Relaxed surfaces of GeMn3Co4 (Im-3m)

Miller indices refer to the conventional cell with roughly a = 5.7 Å. A slab's termination, or an adsorbate's site, needn't be the most stable one. Unless it was free, the lattice is the bulk crystal's, which may come from another functional.

A (110) slab (12 Co, 3 Ge and 9 Mn atoms, net moment 40.9 μB), relaxed in RPBE with the first 12 atoms held:
24
Lattice="5.0024 0 0 -1.6675 4.7163 0 0 0 24.491" pbc="T T F"
Ge 0 0 5.836
Mn 1.667 2.358 5.87
Co 2.501 0 5.977
Co -0.834 2.358 5.977
Co 0.827 1.169 7.941
Mn 3.335 1.179 7.927
Mn 0 3.537 7.927
Co 2.508 3.547 7.941
Mn 0 0 9.974
Co 2.501 0 9.974
Co -0.834 2.358 9.974
Ge 1.667 2.358 9.974
Co 0.834 1.179 12.011
Mn 3.332 1.181 12.015
Mn 0.003 3.535 12.015
Co 2.501 3.537 12.011
Ge 0 0 14.025
Co 2.501 0 14.046
Co -0.834 2.358 14.046
Mn 1.667 2.358 14.064
Co 0.836 1.182 15.995
Co 2.499 3.534 15.995
Mn 3.327 1.184 16.134
Mn 0.008 3.532 16.134

A (110) slab with O added as an adsorbate (36 Co, 9 Ge, 27 Mn and 1 O atoms, net moment 121.3 μB), relaxed in RPBE with the first 36 atoms held:
73
Lattice="-6.6698 4.7163 0 -1.6675 -9.4325 0 0 0 24.491" pbc="T T F"
Ge -3.335 -4.716 5.836
Ge -5.002 0 5.836
Ge 0 0 5.836
Mn -6.67 -2.358 5.87
Mn -1.667 -2.358 5.87
Mn -3.335 2.358 5.87
Co -2.501 -7.074 5.977
Co -5.836 -4.716 5.977
Co -0.834 -4.716 5.977
Co -4.169 -2.358 5.977
Co -2.501 0 5.977
Co -5.836 2.358 5.977
Co -4.162 -5.886 7.941
Mn -1.668 -5.895 7.927
Co -7.51 -3.547 7.941
Mn -5.002 -3.537 7.927
Co -2.508 -3.547 7.941
Co -5.829 -1.169 7.941
Mn -3.335 -1.179 7.927
Co -0.827 -1.169 7.941
Mn -6.67 1.179 7.927
Co -4.175 1.169 7.941
Mn -1.667 1.179 7.927
Mn -5.003 3.537 7.927
Co -2.501 -7.074 9.974
Co -5.836 -4.716 9.974
Mn -3.335 -4.716 9.974
Co -0.834 -4.716 9.974
Ge -6.67 -2.358 9.974
Co -4.169 -2.358 9.974
Ge -1.667 -2.358 9.974
Mn -5.002 0 9.974
Co -2.501 0 9.974
Mn 0 0 9.974
Co -5.836 2.358 9.974
Ge -3.335 2.358 9.974
Mn -3.338 -8.25 12.017
Co -4.17 -5.896 12.015
Mn -1.665 -5.898 12.017
Co -7.502 -3.538 12.011
Mn -5.006 -3.534 12.016
Co -2.502 -3.537 12.01
Co -5.837 -1.179 12.008
Mn -3.329 -1.181 12.017
Co -0.833 -1.178 12.007
Mn -6.676 1.183 12.016
Co -4.166 1.181 12.011
Mn -4.997 3.534 12.019
Ge -3.339 -4.711 14.025
Co -4.168 -2.354 14.049
Ge -5.006 -0.002 14.014
Ge -0.007 0 14.02
Co -2.503 -7.07 14.052
Co -5.833 -4.716 14.063
Co -0.841 -4.723 14.057
Mn -6.668 -2.354 14.057
Mn -1.666 -2.352 14.063
Co -2.497 0.011 14.063
Co -5.84 2.358 14.051
Mn -3.343 2.358 14.065
Co -4.182 -5.875 16.023
Co -7.48 -3.54 15.986
Co -2.489 -3.526 15.978
Co -5.865 -1.168 15.98
Co -0.855 -1.157 15.988
Co -4.181 1.162 15.976
Mn -5.017 -3.52 16.128
Mn -3.327 -1.172 16.143
Mn -6.692 1.177 16.138
Mn -5.01 3.531 16.136
Mn -1.649 -5.893 16.179
Mn -1.689 1.179 16.183
O -2.989 -6.718 17.206

A (110) slab with O added as an adsorbate (36 Co, 9 Ge, 27 Mn and 1 O atoms, net moment 121.8 μB), relaxed in RPBE with the first 36 atoms held:
73
Lattice="-6.6698 4.7163 0 -1.6675 -9.4325 0 0 0 24.491" pbc="T T F"
Ge -3.335 -4.716 5.836
Ge -5.002 0 5.836
Ge 0 0 5.836
Mn -6.67 -2.358 5.87
Mn -1.667 -2.358 5.87
Mn -3.335 2.358 5.87
Co -2.501 -7.074 5.977
Co -5.836 -4.716 5.977
Co -0.834 -4.716 5.977
Co -4.169 -2.358 5.977
Co -2.501 0 5.977
Co -5.836 2.358 5.977
Co -4.162 -5.886 7.941
Mn -1.668 -5.895 7.927
Co -7.51 -3.547 7.941
Mn -5.002 -3.537 7.927
Co -2.508 -3.547 7.941
Co -5.829 -1.169 7.941
Mn -3.335 -1.179 7.927
Co -0.827 -1.169 7.941
Mn -6.67 1.179 7.927
Co -4.175 1.169 7.941
Mn -1.667 1.179 7.927
Mn -5.003 3.537 7.927
Co -2.501 -7.074 9.974
Co -5.836 -4.716 9.974
Mn -3.335 -4.716 9.974
Co -0.834 -4.716 9.974
Ge -6.67 -2.358 9.974
Co -4.169 -2.358 9.974
Ge -1.667 -2.358 9.974
Mn -5.002 0 9.974
Co -2.501 0 9.974
Mn 0 0 9.974
Co -5.836 2.358 9.974
Ge -3.335 2.358 9.974
Mn -6.665 -5.895 12.019
Co -4.169 -5.896 12.017
Mn -1.664 -5.898 12.016
Co -7.503 -3.537 12.017
Mn -5.007 -3.538 12.019
Co -2.502 -3.54 12.009
Co -5.839 -1.181 12.01
Mn -3.333 -1.189 12.009
Co -0.833 -1.176 12.009
Mn -6.671 1.189 12.009
Co -4.166 1.181 12.01
Mn -1.671 1.182 12.016
Ge -1.666 -9.425 14.038
Co -2.501 -7.074 14.045
Ge -3.337 -4.724 14.038
Co -7.497 0.006 14.04
Ge -5.002 0 14.009
Co -2.508 -0.006 14.04
Mn -5.004 -7.069 14.071
Co -5.836 -4.716 14.081
Mn -6.668 -2.363 14.071
Co -4.167 -2.365 14.05
Mn -1.667 -2.358 14.051
Co -5.838 2.365 14.05
Co -2.469 -3.54 15.976
Co -5.849 -1.158 15.973
Co -0.866 -1.176 15.976
Co -4.156 1.158 15.973
Mn -6.664 -5.893 16.141
Co -4.117 -5.946 16.074
Mn -1.611 -5.828 16.13
Co -7.555 -3.487 16.074
Mn -5.008 -3.539 16.141
Mn -3.332 -1.188 16.133
Mn -1.724 1.111 16.13
Mn -6.672 1.188 16.133
O -2.501 -7.074 17.178

A (110) slab (36 Co, 9 Ge and 27 Mn atoms, net moment 122.7 μB), relaxed in RPBE with the first 36 atoms held:
72
Lattice="-6.6698 4.7163 0 -1.6675 -9.4325 0 0 0 24.491" pbc="T T F"
Ge -3.335 -4.716 5.836
Ge -5.002 0 5.836
Ge 0 0 5.836
Mn -6.67 -2.358 5.87
Mn -1.667 -2.358 5.87
Mn -3.335 2.358 5.87
Co -2.501 -7.074 5.977
Co -5.836 -4.716 5.977
Co -0.834 -4.716 5.977
Co -4.169 -2.358 5.977
Co -2.501 0 5.977
Co -5.836 2.358 5.977
Co -4.162 -5.886 7.941
Mn -1.668 -5.895 7.927
Co -7.51 -3.547 7.941
Mn -5.002 -3.537 7.927
Co -2.508 -3.547 7.941
Co -5.829 -1.169 7.941
Mn -3.335 -1.179 7.927
Co -0.827 -1.169 7.941
Mn -6.67 1.179 7.927
Co -4.175 1.169 7.941
Mn -1.667 1.179 7.927
Mn -5.003 3.537 7.927
Co -2.501 -7.074 9.974
Co -5.836 -4.716 9.974
Mn -3.335 -4.716 9.974
Co -0.834 -4.716 9.974
Ge -6.67 -2.358 9.974
Co -4.169 -2.358 9.974
Ge -1.667 -2.358 9.974
Mn -5.002 0 9.974
Co -2.501 0 9.974
Mn 0 0 9.974
Co -5.836 2.358 9.974
Ge -3.335 2.358 9.974
Co -4.169 -5.894 12.01
Mn -1.663 -5.898 12.015
Co -7.505 -3.537 12.009
Mn -5.008 -3.533 12.015
Co -2.502 -3.537 12.01
Co -5.837 -1.178 12.009
Mn -3.331 -1.182 12.015
Co -0.834 -1.178 12.009
Mn -6.676 1.183 12.015
Co -4.169 1.18 12.009
Mn -1.673 1.183 12.015
Mn -4.998 3.534 12.015
Co -2.503 -7.073 14.047
Co -5.837 -4.715 14.047
Ge -3.337 -4.715 14.022
Co -0.836 -4.715 14.046
Co -4.17 -2.357 14.046
Ge -5.004 0.001 14.021
Co -2.502 0.002 14.047
Ge -0.001 0.001 14.022
Co -5.838 2.359 14.047
Mn -6.671 -2.357 14.064
Mn -1.669 -2.357 14.064
Mn -3.336 2.36 14.066
Co -4.171 -5.892 15.998
Co -7.504 -3.535 15.995
Co -2.503 -3.535 15.995
Co -5.839 -1.176 15.994
Co -0.837 -1.178 15.995
Co -4.172 1.179 15.995
Mn -3.346 -8.244 16.133
Mn -1.66 -5.9 16.133
Mn -5.013 -3.527 16.135
Mn -3.329 -1.185 16.134
Mn -6.681 1.189 16.135
Mn -4.996 3.531 16.135
